Relaxed surfaces of Cu3Mo2O9 (Pnma)

Miller indices refer to the conventional cell with roughly a = 7.7 Å, b = 6.9 Å, c = 14.6 Å. A slab's termination, or an adsorbate's site, needn't be the most stable one. Unless it was free, the lattice is the bulk crystal's, which may come from another functional.

A (010) slab (24 Cu, 16 Mo and 72 O atoms, net moment 2 μB), relaxed in r2SCAN:
112
Lattice="7.7761 0 0 0 14.5956 0 0 0 28.2516" pbc="T T F"
O 2.88 9.331 7.525
O 5.853 1.161 7.567
O 2.137 5.874 7.689
O 6.643 12.823 7.655
Cu 7.309 0.088 7.952
O 7.16 6.213 8.574
O 3.281 1.759 8.679
O 0.88 3.63 8.84
O 5.371 3.726 8.839
Cu 1.331 1.798 8.901
Mo 5.002 1.99 8.895
Mo 1.021 5.409 8.874
Cu 5.346 5.577 8.935
O 1.089 14.486 8.905
O 4.846 7.356 9.004
O 0.544 8.743 8.986
Mo 2.075 9.637 8.973
O 6.006 10.319 8.962
Cu 6.529 8.195 9.074
O 1.731 11.372 9.077
Mo 5.939 12.058 9.063
O 4.257 12.625 9.229
Cu 2.455 13.18 9.173
O 5.502 1.255 10.432
O 1.687 6.012 10.422
O 3.149 9.03 10.408
O 6.93 12.751 10.454
Cu 4.038 7.379 10.655
Cu 0.203 14.479 10.673
O 1.007 1.669 10.994
O 4.789 5.665 10.972
O 6.126 8.284 11.155
O 2.132 13.588 11.169
Cu 1.615 6.116 12.313
O 3.204 7.364 12.323
O 7.082 14.528 12.338
Cu 5.426 1.03 12.358
O 5.907 3.41 12.389
O 2.02 3.934 12.441
Mo 5.772 5.111 12.423
O 7.394 5.77 12.394
Cu 2.79 9.242 12.364
O 2.833 11.112 12.446
Cu 6.555 12.672 12.381
O 3.516 1.553 12.466
Mo 1.892 2.22 12.454
O 0.724 9.062 12.518
Mo 6.767 9.149 12.546
O 6.223 10.837 12.464
Mo 2.935 12.864 12.569
O 4.601 13.368 12.566
O 0.934 1.663 13.912
O 4.887 5.622 13.928
O 6.107 8.36 14.009
O 2.117 13.486 14.029
Cu 3.955 7.342 14.116
Cu 7.744 14.572 14.121
O 1.788 6.177 14.209
O 5.678 1.125 14.278
O 3.004 9.037 14.358
O 6.822 12.864 14.364
O 3.205 1.521 15.737
Mo 4.911 1.844 15.727
Mo 1.078 5.503 15.708
O 5.215 3.579 15.817
O 1.177 3.743 15.775
O 0.463 8.829 15.836
Mo 2.052 9.571 15.815
O 1.84 11.273 15.815
Mo 5.905 12.343 15.842
O 0.678 -0.001 15.908
Cu 1.134 1.881 15.885
Cu 5.125 5.446 15.931
O 7.187 5.995 15.867
O 4.651 7.308 15.91
Cu 6.343 8.298 15.929
O 5.736 10.647 15.853
O 4.299 13.051 15.874
Cu 2.345 13.509 15.927
O 5.634 1.061 17.143
O 2.015 6.162 17.051
O 2.956 9.087 17.31
O 6.881 12.859 17.311
Cu 3.809 7.322 17.609
Cu 7.66 14.559 17.593
O 0.774 1.601 17.819
O 6.259 8.54 17.845
O 2.235 13.48 17.82
O 4.904 5.643 17.892
Cu 5.147 0.731 19.041
O 3.472 1.538 19.138
O 6.23 3.315 19.125
O 1.96 3.996 19.091
Cu 1.728 5.86 19.101
Mo 1.836 2.244 19.234
Cu 2.268 9.239 19.229
O 6.817 14.532 19.232
Mo 5.983 5.004 19.267
O 7.531 5.858 19.287
O 2.778 7.42 19.326
Cu 6.27 12.772 19.334
O 2.72 11.054 19.366
Mo 2.783 12.826 19.391
Mo 6.554 9.215 19.452
O 6.136 10.942 19.465
O 4.476 13.467 19.761
O 0.474 9.055 19.909
Cu 4.19 6.965 20.44
O 1.671 13.376 20.542
O 5.482 8.378 20.587
O 1.144 1.86 20.719
O 5.102 5.359 20.781

A (011) slab (24 Cu, 16 Mo and 72 O atoms), relaxed in r2SCAN with the first 46 atoms held:
112
Lattice="7.7761 0 0 0 16.1171 0 0 0 28.0233" pbc="T T F"
Cu 6.563 0.397 11.634
Cu 5.101 8.456 11.634
Mo 2.815 0.605 11.731
Mo 1.073 8.664 11.731
O 4.522 0.884 11.864
O 0.997 4.42 11.911
O 7.142 8.942 11.864
O 2.891 12.478 11.911
O 7.052 2.092 12.413
O 4.612 10.151 12.413
Cu 5.426 3.062 12.886
Cu 6.238 11.121 12.886
O 3.55 3.587 13.13
O 0.339 11.645 13.13
O 2.09 0.636 13.364
Mo 1.949 4.267 13.446
O 1.798 8.694 13.364
Mo 1.939 12.325 13.446
O 4.885 7.772 13.48
O 6.779 15.83 13.48
O 6.041 5.148 13.863
O 5.623 13.206 13.863
Cu 7.766 1.451 14.003
Cu 3.898 9.51 14.003
O 2.153 5.806 14.171
O 1.735 13.864 14.171
O 0.993 3.184 14.543
O 2.895 11.242 14.543
Mo 5.838 6.69 14.581
Mo 5.827 14.749 14.581
O 5.687 2.254 14.662
O 5.977 10.313 14.662
O 7.438 7.368 14.901
O 4.227 15.426 14.901
Cu 1.538 7.891 15.148
Cu 2.35 15.95 15.148
O 0.724 0.817 15.591
O 3.164 8.876 15.591
O 4.881 6.541 16.115
O 6.783 14.599 16.115
O 3.254 2.013 16.167
O 0.634 10.071 16.167
Mo 4.961 2.293 16.296
Mo 6.703 10.352 16.296
Cu 1.213 2.501 16.393
Cu 2.675 10.56 16.393
O 5.927 1.668 7.224
O 5.737 9.726 7.224
Mo 5.381 1.508 8.812
O 6.041 5.295 8.793
Mo 6.283 9.566 8.812
O 5.623 13.354 8.793
O 4.418 0.103 8.938
O 7.246 8.161 8.938
O 4.344 2.991 9.306
O 7.32 11.05 9.306
O 0.84 3.824 9.44
O 3.048 11.882 9.44
O 3.07 5.082 9.484
O 0.818 13.14 9.484
Cu 2.568 3.302 9.557
Cu 1.32 11.36 9.557
O 6.828 1.426 9.982
O 4.836 9.485 9.982
Mo 4.929 5.15 10.053
Mo 6.735 13.209 10.053
Cu 1.159 5.485 10.172
Cu 2.729 13.543 10.172
O 2.08 1.828 10.639
O 1.808 9.886 10.639
O 4.895 6.735 10.838
O 6.769 14.793 10.838
Cu 7.747 2.971 10.875
Cu 3.917 11.03 10.875
O 1.37 7.083 11.034
O 2.518 15.142 11.034
O 5.712 4.091 11.279
O 5.952 12.15 11.279
O 1.638 7.014 16.886
O 2.25 15.073 16.886
O 5.287 3.834 17.098
Cu 3.935 8.047 17.12
O 6.377 11.893 17.098
Cu 7.73 16.106 17.12
O 1.311 4.189 17.213
O 2.577 12.248 17.213
O 5.718 1.031 17.297
O 5.946 9.089 17.297
Cu 5.291 5.536 17.785
Cu 6.373 13.595 17.785
Mo 1.132 5.738 18.008
Mo 2.757 13.797 18.008
O 0.921 1.489 18.075
O 2.967 9.547 18.075
O 7.181 5.945 18.52
O 4.483 14.003 18.52
O 4.784 7.123 18.649
O 6.88 15.182 18.649
Cu 6.52 7.875 18.717
Cu 5.145 15.934 18.717
O 3.501 0.528 19.223
O 0.387 8.586 19.223
O 2.206 5.807 19.392
O 1.682 13.865 19.392
Mo 2.003 1.439 19.571
Mo 1.885 9.497 19.571
Cu 3.467 7.122 19.969
Cu 0.421 15.181 19.969
O 2.387 3.005 20.087
O 1.501 11.064 20.087
O 1.089 0.583 20.846
O 2.799 8.642 20.846

A (013) slab (36 Cu, 24 Mo and 108 O atoms, net moment 1.2 μB), relaxed in r2SCAN with the first 74 atoms held:
168
Lattice="7.7761 0 0 0 25.1711 0 0 0 28.5089" pbc="T T F"
Cu 6.563 8.608 11.668
Cu 5.101 21.193 11.668
Mo 2.815 8.741 11.855
Mo 1.073 21.326 11.855
O 5.623 4.631 11.981
O 6.041 17.217 11.981
O 4.522 8.918 12.107
O 7.142 21.504 12.107
Cu 0.01 11.148 12.271
Cu 3.878 23.734 12.271
O 0.634 0.768 12.445
O 3.254 13.354 12.445
O 1.735 5.052 12.574
O 2.153 17.638 12.574
Mo 6.703 0.949 12.696
Mo 4.961 13.535 12.696
Cu 2.675 1.082 12.883
O 6.779 7.104 12.939
Cu 1.213 13.668 12.883
O 4.885 19.689 12.939
O 5.686 11.923 12.959
O 5.978 24.508 12.959
O 7.052 9.7 13.18
O 4.612 22.285 13.18
O 2.09 7.964 13.291
O 1.798 20.55 13.291
Mo 5.827 5.62 13.366
Mo 5.838 18.206 13.366
O 0.997 11.974 13.888
O 2.891 24.559 13.888
O 4.227 6.053 13.978
O 7.438 18.639 13.978
O 6.407 1.958 14.107
Cu 5.426 10.312 14.069
O 5.257 14.543 14.107
Cu 6.238 22.898 14.069
Cu 7.766 8.36 14.249
Cu 3.898 20.946 14.249
O 2.519 2.168 14.403
Cu 2.35 6.388 14.45
O 1.369 14.754 14.403
Cu 1.538 18.973 14.45
O 3.55 10.649 14.54
O 0.339 23.234 14.54
O 6.783 4.736 14.628
O 4.881 17.322 14.628
Mo 1.949 11.085 15.149
Mo 1.939 23.671 15.149
O 5.687 8.735 15.218
O 5.977 21.32 15.218
O 0.724 7.027 15.319
O 3.164 19.613 15.319
Cu 6.563 3.038 15.632
O 2.089 4.786 15.564
O 0.993 9.603 15.571
Cu 5.101 15.624 15.632
O 1.799 17.372 15.564
O 2.895 22.189 15.571
Mo 2.815 3.172 15.818
Mo 1.073 15.757 15.818
O 6.041 11.647 15.945
O 5.623 24.233 15.945
O 4.522 3.349 16.071
O 7.142 15.935 16.071
Cu 0.01 5.579 16.235
Cu 3.878 18.164 16.235
O 3.254 7.785 16.409
O 0.634 20.37 16.409
O 2.153 12.069 16.537
O 1.735 24.654 16.537
Mo 4.961 7.965 16.66
Mo 6.703 20.551 16.66
Cu 1.213 8.098 16.847
Cu 2.675 20.684 16.847
O 6.266 7.46 7.247
O 5.398 20.045 7.247
O 5.597 10.454 8.121
O 6.067 23.04 8.121
O 4.226 6.329 8.573
O 7.438 18.914 8.573
O 0.618 6.493 8.662
Mo 6.618 6.648 8.677
O 3.27 19.078 8.662
Mo 5.047 19.234 8.677
O 6.151 4.756 8.851
Cu 2.467 6.677 8.887
O 5.513 17.342 8.851
Cu 1.421 19.263 8.887
O 4.775 0.163 9.127
Cu 4.342 4.624 9.084
O 6.889 12.748 9.127
Cu 7.322 17.209 9.084
O 4.638 2.856 9.324
O 7.026 15.441 9.324
Mo 5.874 11.345 9.522
Mo 5.791 23.93 9.522
O 2.61 4.679 9.755
O 1.278 17.265 9.755
Cu 6.29 3.222 10.122
O 6.281 7.626 10.113
Cu 5.374 15.807 10.122
O 5.383 20.211 10.113
O 4.286 11.853 10.228
O 7.378 24.439 10.228
Cu 3.903 1.433 10.277
Cu 7.761 14.018 10.277
O 2.505 7.787 10.42
O 1.383 20.373 10.42
O 6.834 10.33 10.72
O 4.83 22.916 10.72
O 0.277 3.414 10.779
O 3.611 16 10.779
Cu 2.573 12.043 10.914
Cu 1.315 24.628 10.914
Mo 1.87 3.973 11.235
Mo 2.018 16.558 11.235
O 3.069 0.043 11.316
O 5.928 1.71 11.303
O 0.819 12.628 11.316
O 5.737 14.296 11.303
O 2.942 2.558 11.632
O 2.042 10.333 11.628
O 0.946 15.144 11.632
O 1.846 22.918 11.628
O 7.05 1.525 16.898
O 5.758 6.4 16.916
O 4.614 14.111 16.898
O 5.906 18.985 16.916
O 2.071 2.304 17.222
O 6.936 4.118 17.159
O 1.817 14.89 17.222
O 4.728 16.704 17.159
Mo 5.937 0.096 17.296
Mo 5.728 12.682 17.296
Cu 5.205 4.682 17.622
Cu 6.459 17.267 17.622
O 4.408 0.773 17.838
O 0.949 6.376 17.821
O 7.256 13.358 17.838
O 2.939 18.962 17.821
Cu 2.486 0.605 18.028
Cu 0.236 2.781 18.027
Cu 1.402 13.191 18.028
Cu 3.652 15.367 18.027
O 5.189 8.949 18.103
O 6.476 21.535 18.103
O 3.489 4.883 18.296
O 1.374 9.236 18.324
O 0.399 17.469 18.296
O 2.514 21.821 18.324
O 5.067 11.719 18.625
O 6.597 24.304 18.625
Mo 1.91 5.357 19.012
Mo 1.978 17.942 19.012
Cu 5.938 10.168 19.282
Cu 5.727 22.754 19.282
O 0.961 3.875 19.352
O 1.658 11.979 19.37
O 2.928 16.461 19.352
O 2.23 24.565 19.37
Mo 1.275 10.266 19.777
Mo 2.613 22.851 19.777
O 2.155 6.215 20.439
O 7.353 10.191 20.421
O 1.733 18.801 20.439
O 4.311 22.777 20.421
O 2.373 9.742 20.951
O 1.515 22.328 20.951

A (111) slab (36 Cu, 24 Mo and 108 O atoms, net moment 1.8 μB), relaxed in r2SCAN with the first 66 atoms held:
168
Lattice="10.3536 0 0 4.5132 15.4723 0 0 0 29.1078" pbc="T T F"
O 9.699 7.662 11.791
O 2.343 8.007 11.929
Cu 8.313 11.758 11.938
Cu 2.934 6.03 12.131
Cu 13.244 12.751 12.063
Cu 10.368 13.771 12.133
Cu 7.457 14.783 12.209
Cu 7.879 0.307 12.329
O 3.501 4.054 12.337
O 6.491 4.402 12.478
Cu 5.81 6.869 12.715
O 11.609 5.859 12.916
O 8.689 13.413 12.852
O 7.999 2.037 13.044
O 4.3 11.795 13.039
O 9.285 4.63 13.095
O 5.349 9.176 13.096
Cu 11.233 7.723 13.24
O 11.76 12.302 13.276
O 3.405 1.349 13.356
Mo 7.774 3.737 13.438
O 13.924 14.824 13.423
O 7.18 11.375 13.517
O 10.934 15.183 13.531
Mo 3.255 2.999 13.792
O 11.119 9.521 13.76
Mo 5.504 10.738 13.785
O 6.365 14.26 13.761
O 4.326 6.46 13.942
O 7.221 7.004 14.075
O 1.578 3.333 14.396
Cu 11.016 5.188 14.542
Mo 11.339 11.091 14.523
Cu 8.096 12.919 14.54
Mo 4.854 14.742 14.587
O 10.1 7.032 14.711
O 4.455 3.355 15.039
O 7.351 3.892 15.167
O 0.565 0.842 15.345
Mo 8.424 7.361 15.319
O 9.827 11.565 15.348
Mo 10.689 15.095 15.325
O 5.263 10.652 15.581
O 9.011 14.457 15.588
Mo 3.905 6.624 15.672
O 12.619 11.008 15.69
O 8.269 9.01 15.759
O 4.431 13.538 15.838
Cu 10.799 2.638 15.871
O 6.326 1.183 16.019
O 2.393 5.738 16.02
O 3.685 8.326 16.061
O 11.889 14.037 16.075
O 10.441 4.508 16.176
O 7.52 12.426 16.24
Cu 5.864 3.49 16.4
O 5.186 5.958 16.634
O 8.183 6.304 16.772
Cu 3.8 10.054 16.781
Cu 8.73 11.048 16.906
Cu 8.775 4.326 16.975
Cu 5.855 12.068 16.976
Cu 13.297 13.08 17.053
O 9.341 2.351 17.18
Cu 7.879 14.076 17.173
O 1.977 2.698 17.322
O 8.201 5.524 7.638
O 1.716 4.283 7.706
O 10.975 6.999 7.788
O 13.164 14.915 7.896
Cu 10.273 0.182 8.152
Cu 8 1.099 8.206
Cu 2.313 2.642 8.199
O 5.988 7.86 8.278
O 8.994 13.159 8.314
Cu 10.394 8.675 8.421
O 9.876 10.461 8.447
O 3.598 1.371 8.471
O 7.765 2.886 8.462
O 5.722 14.259 8.477
Mo 1.747 5.866 8.559
O 3.376 6.473 8.575
Cu 5.647 9.538 8.688
O 5.524 11.346 8.714
O 11.75 12.69 8.794
O 0.796 1.699 8.889
O 6.313 0.431 8.981
Mo 7.754 4.592 8.969
O 8.7 8.103 9.139
Mo 10.107 12.121 9.073
O 12.142 8.948 9.211
O 6.035 5.073 9.476
Cu 12.591 14.261 9.547
Cu 5.198 6.917 9.614
Mo 5.54 12.909 9.601
Mo 4.824 1.024 9.718
O 4.525 8.904 10.114
O 8.924 4.845 10.289
O 11.674 5.632 10.265
O 4.005 13.177 10.479
O 5.16 2.532 10.555
Mo 2.798 9.175 10.62
Mo 10.754 1.471 10.701
O 9.083 0.852 10.835
O 6.822 12.885 10.773
Mo 8.367 8.308 10.863
O 9.862 12.243 10.896
O 8.809 15.292 10.906
Cu 4.985 4.37 11.001
O 6.896 7.379 11.236
O 8.105 10.028 11.203
O 12.88 10.775 11.15
O 4.585 6.229 11.286
O 1.517 0.306 11.378
O 12.048 14.135 11.355
O 10.982 2.963 11.51
Cu 10.321 5.211 11.573
Cu 11.697 5.25 17.537
O 11.345 7.579 17.589
O 4.163 11.7 17.712
O 3.522 0.358 17.848
O 7.11 4.121 17.809
O 10.152 10.071 17.793
O 4.722 2.988 17.907
O 13.742 15.045 18.022
Cu 6.725 5.984 18.087
O 7.346 10.57 18.242
O 6.297 13.572 18.209
Mo 3.271 2.037 18.261
O 9.329 13.028 18.262
Mo 8.797 1.174 18.455
O 6.613 7.827 18.518
Mo 11.38 9.032 18.495
O 13.113 9.737 18.452
O 12.172 12.609 18.542
O 7.048 1.369 18.831
O 10.393 4.865 18.862
O 2.794 5.514 18.88
Mo 6.904 9.307 19.412
Cu 3.458 11.315 19.402
Mo 10.628 12.926 19.446
Cu 6.692 3.381 19.51
O 5.629 5.389 19.592
O 9.591 1.544 19.98
O 2.789 2.124 20.039
Mo 5.869 13.608 19.991
Mo 3.965 5.681 20.193
O 11.015 8.585 20.167
O 5.393 9.737 20.222
O 4.298 12.793 20.188
O 10.696 14.443 20.433
Cu 6.182 0.771 20.537
O 8.271 4.213 20.533
O 10.358 11.587 20.456
Mo 9.957 4.63 20.569
O 8.156 8.969 20.627
O 5.86 15.286 20.606
Cu 1.001 1.641 20.669
O 7.046 12.726 20.83
O 3.858 7.284 20.945
Cu 3.686 9.113 20.903
Cu 4.339 2.649 20.98
Cu 9.521 7.807 20.974
O 13.257 10.678 20.963
O 6.128 2.5 21.077
O 10.983 3.377 21.305
O 3.696 4.445 21.408
O 10.146 6.161 21.48

A (010) slab (24 Cu, 16 Mo and 72 O atoms), relaxed in r2SCAN with the first 46 atoms held:
112
Lattice="7.7761 0 0 0 14.5956 0 0 0 27.995" pbc="T T F"
Cu 5.426 0.983 12.175
O 3.55 1.561 12.174
Mo 1.949 2.311 12.171
O 6.041 3.286 12.175
O 2.153 4.012 12.175
Mo 5.838 4.987 12.171
O 7.438 5.737 12.174
Cu 1.538 6.315 12.175
O 3.164 7.394 12.158
O 0.634 8.721 12.173
Mo 6.703 9.03 12.171
Cu 2.675 9.26 12.171
O 6.407 10.765 12.168
O 2.519 11.129 12.168
Cu 6.563 12.634 12.171
Mo 2.815 12.863 12.171
O 4.522 13.172 12.173
O 7.052 14.499 12.158
O 0.993 1.795 13.624
O 4.881 5.502 13.624
O 5.978 8.31 13.637
O 2.09 13.583 13.637
Cu 3.878 7.3 13.869
Cu 7.766 14.593 13.869
O 5.687 1.004 14.126
O 1.799 6.294 14.126
O 2.891 9.096 14.134
O 6.779 12.797 14.134
O 0.724 0.097 15.576
O 3.254 1.424 15.591
Mo 4.961 1.732 15.589
Cu 1.213 1.962 15.589
O 5.257 3.467 15.586
O 1.369 3.831 15.586
Cu 5.101 5.336 15.589
Mo 1.073 5.565 15.589
O 7.142 5.874 15.591
O 4.612 7.201 15.576
Cu 6.238 8.28 15.593
O 0.339 8.859 15.591
Mo 1.939 9.609 15.589
O 5.623 10.583 15.593
O 1.735 11.31 15.593
Mo 5.827 12.285 15.589
O 4.227 13.034 15.591
Cu 2.35 13.613 15.593
O 6.052 1.21 7.517
O 2.164 6.087 7.518
O 2.299 9.587 7.463
O 6.195 12.313 7.462
O 3.025 1.381 8.227
O 6.912 5.916 8.227
O 4.805 3.414 8.582
O 0.917 3.883 8.582
Mo 4.905 1.636 8.684
Cu 1.053 2.07 8.698
Cu 4.94 5.227 8.699
Mo 1.016 5.662 8.685
O 0.837 0.24 8.751
O 4.725 7.058 8.752
O 0.455 7.838 8.955
Mo 1.62 9.33 8.985
Mo 5.511 12.564 8.983
O 4.344 14.055 8.955
Cu 6.444 7.481 9.063
Cu 2.557 14.412 9.063
O 4.642 11.178 9.444
O 0.748 10.713 9.452
O 2.933 8.952 10.24
O 6.822 12.941 10.24
O 5.672 1.316 10.268
O 1.783 5.981 10.268
Cu 7.767 0.062 10.415
Cu 3.878 7.236 10.415
O 0.975 1.815 10.735
O 4.863 5.483 10.735
O 5.986 8.374 10.658
O 2.098 13.519 10.658
O 5.719 0.953 16.99
O 1.83 6.345 16.99
O 2.915 9.045 17.018
O 6.803 12.848 17.018
Cu 7.715 0.053 17.315
Cu 3.827 7.245 17.315
O 0.977 1.814 17.575
O 4.865 5.483 17.575
O 6.088 8.425 17.565
O 2.2 13.467 17.565
Cu 5.325 1.094 18.922
Cu 1.438 6.202 18.92
Cu 2.329 9.118 18.92
Cu 6.214 12.777 18.92
O 3.525 1.667 19.04
Mo 1.942 2.466 18.991
O 6.03 3.104 18.958
O 2.146 4.192 18.957
Mo 5.83 4.83 18.99
O 7.415 5.626 19.038
O 2.948 7.324 19.108
Mo 6.586 9.16 19.107
O 6.411 10.914 19.063
O 2.536 10.982 19.065
Mo 2.7 12.737 19.108
O 6.836 14.57 19.108
O 0.49 8.718 19.478
O 4.377 13.188 19.481
Cu 0.505 0.232 20.273
Cu 4.393 7.067 20.272
O 5.519 8.563 20.391
O 1.626 13.328 20.39
O 1.052 2.027 20.458
O 4.941 5.272 20.458

A (012) slab (36 Cu, 24 Mo and 108 O atoms, net moment 0.3 μB), relaxed in r2SCAN with the first 102 atoms held:
168
Lattice="7.7761 0 0 0 19.9986 0 0 0 32.8007" pbc="T T F"
Mo 1.949 9.864 11.746
O 5.978 17.913 11.928
Cu 2.35 5.121 11.992
O 5.687 7.574 12.279
O 6.041 10.572 12.415
O 6.407 0.711 12.534
O 6.783 3.537 12.493
O 0.993 8.495 12.454
O 4.612 15.778 12.585
O 0.724 5.92 12.717
O 2.519 0.976 12.782
O 2.891 18.147 12.828
O 2.153 11.103 12.912
O 4.885 13.186 12.863
O 1.798 14.099 13.038
Cu 6.238 16.555 13.335
O 2.089 3.772 13.401
O 3.254 6.878 13.635
Mo 5.838 11.817 13.576
O 0.339 16.978 13.73
Cu 6.563 2.072 13.814
Mo 4.961 7.105 13.845
Cu 0.01 4.682 13.902
Cu 3.898 14.677 13.898
Mo 2.815 2.24 13.971
Cu 1.213 7.273 14.002
O 7.438 12.362 14.09
O 4.522 2.464 14.183
Mo 1.939 17.526 14.241
O 5.686 5.578 14.422
Cu 1.538 12.784 14.486
O 5.977 15.236 14.773
O 2.895 16.157 14.948
O 5.623 18.235 14.909
O 5.257 8.373 15.028
O 4.881 11.2 14.988
O 7.052 3.442 15.08
O 3.164 13.583 15.212
O 0.997 5.812 15.322
O 1.369 8.639 15.277
O 6.779 0.85 15.358
O 1.735 18.766 15.406
O 2.09 1.763 15.533
Cu 5.426 4.219 15.83
O 1.799 11.434 15.895
O 0.634 14.541 16.13
Mo 5.827 19.479 16.07
O 3.55 4.642 16.224
Cu 5.101 9.735 16.308
Mo 6.703 14.768 16.339
Cu 7.766 2.341 16.393
Cu 3.878 12.344 16.396
Mo 1.073 9.902 16.465
Cu 2.675 14.935 16.496
O 4.227 0.026 16.584
Mo 1.949 5.19 16.735
O 7.142 10.127 16.678
O 5.978 13.24 16.917
Cu 2.35 0.448 16.981
O 5.687 2.9 17.268
O 0.993 3.822 17.443
O 6.041 5.899 17.404
O 6.407 16.036 17.523
O 6.783 18.863 17.482
O 4.612 11.105 17.574
O 0.724 1.247 17.706
O 2.891 13.474 17.817
O 2.519 16.302 17.771
O 2.153 6.43 17.901
O 4.885 8.513 17.852
O 1.798 9.426 18.027
Cu 6.238 11.881 18.324
O 2.089 19.097 18.39
O 3.254 2.205 18.624
Mo 5.838 7.144 18.565
O 0.339 12.305 18.719
Mo 4.961 2.432 18.834
Cu 6.563 17.398 18.803
Cu 0.01 0.009 18.891
Cu 3.898 10.004 18.887
Cu 1.213 2.599 18.991
Mo 2.815 17.565 18.96
O 7.438 7.689 19.079
Mo 1.939 12.853 19.23
O 4.522 17.789 19.172
O 5.686 0.904 19.411
Cu 1.538 8.111 19.475
O 5.977 10.563 19.762
O 2.895 11.484 19.937
O 5.623 13.562 19.898
O 5.257 3.7 20.017
O 4.881 6.527 19.977
O 7.052 18.768 20.069
O 3.164 8.91 20.201
O 0.997 1.138 20.311
O 1.369 3.966 20.266
O 6.779 16.175 20.347
O 1.735 14.092 20.395
O 2.09 17.089 20.522
Cu 5.426 19.544 20.819
O 1.799 6.761 20.884
Mo 5.827 14.806 21.059
O 5.293 12.532 7.218
O 5.611 16.725 7.356
O 3.11 11.711 8.619
O 7.291 11.607 8.7
Mo 4.882 11.895 8.72
O 7.186 14.866 8.684
Cu 1.275 12.025 8.872
Mo 6.198 16.248 8.866
O 5.41 10.072 9.247
Cu 7.211 10.039 9.546
O 7.254 17.598 9.57
O 5.743 3.139 9.869
O 5.118 13.056 10.024
O 4.767 15.893 10.035
O 5.508 19.92 10.054
O 6.97 8.343 10.161
O 1.136 10.279 10.201
Cu 1.187 17.77 10.159
O 2.912 18.303 10.303
O 1.39 13.191 10.367
O 6.823 5.634 10.532
Cu 5.294 8.834 10.82
O 1.69 16.043 10.773
O 0.647 19.503 10.79
Mo 5.823 4.285 11.098
O 3.531 9.236 11.335
Cu 5.032 14.423 11.282
Mo 6.589 19.468 11.27
Cu 7.691 7.14 11.413
Cu 3.857 17.059 11.366
O 4.121 4.812 11.491
Mo 1.037 14.509 11.457
Cu 2.577 19.625 11.532
O 7.114 14.68 11.748
O 0.657 9.782 21.042
Cu 0.185 17.576 21.209
Cu 5.335 5.075 21.251
Mo 6.758 10.136 21.316
O 3.635 19.875 21.309
Cu 3.958 7.667 21.407
Mo 1.21 5.196 21.505
Cu 2.684 10.274 21.506
O 4.262 15.474 21.484
Mo 1.942 0.36 21.701
Cu 2.349 15.549 21.655
O 7.255 5.296 22.019
O 5.947 8.689 21.965
O 0.989 18.938 22.244
O 6.651 11.423 22.525
O 6.566 14.18 22.55
O 4.845 6.33 22.568
O 2.446 11.711 22.702
O 3.031 8.835 22.79
O 2.246 4.752 22.851
Cu 6.57 7.053 22.853
O 1.999 1.474 22.966
O 2.07 14.61 23.189
Cu 5.734 12.734 23.432
O 0.441 7.566 23.547
Cu 3.505 5.863 23.782
Mo 2.567 13.024 23.9
Mo 1.948 8.294 24.189
O 4.296 13.118 24.462
O 2.864 7.047 25.085
O 1.592 9.591 25.206
O 1.552 12.731 25.216
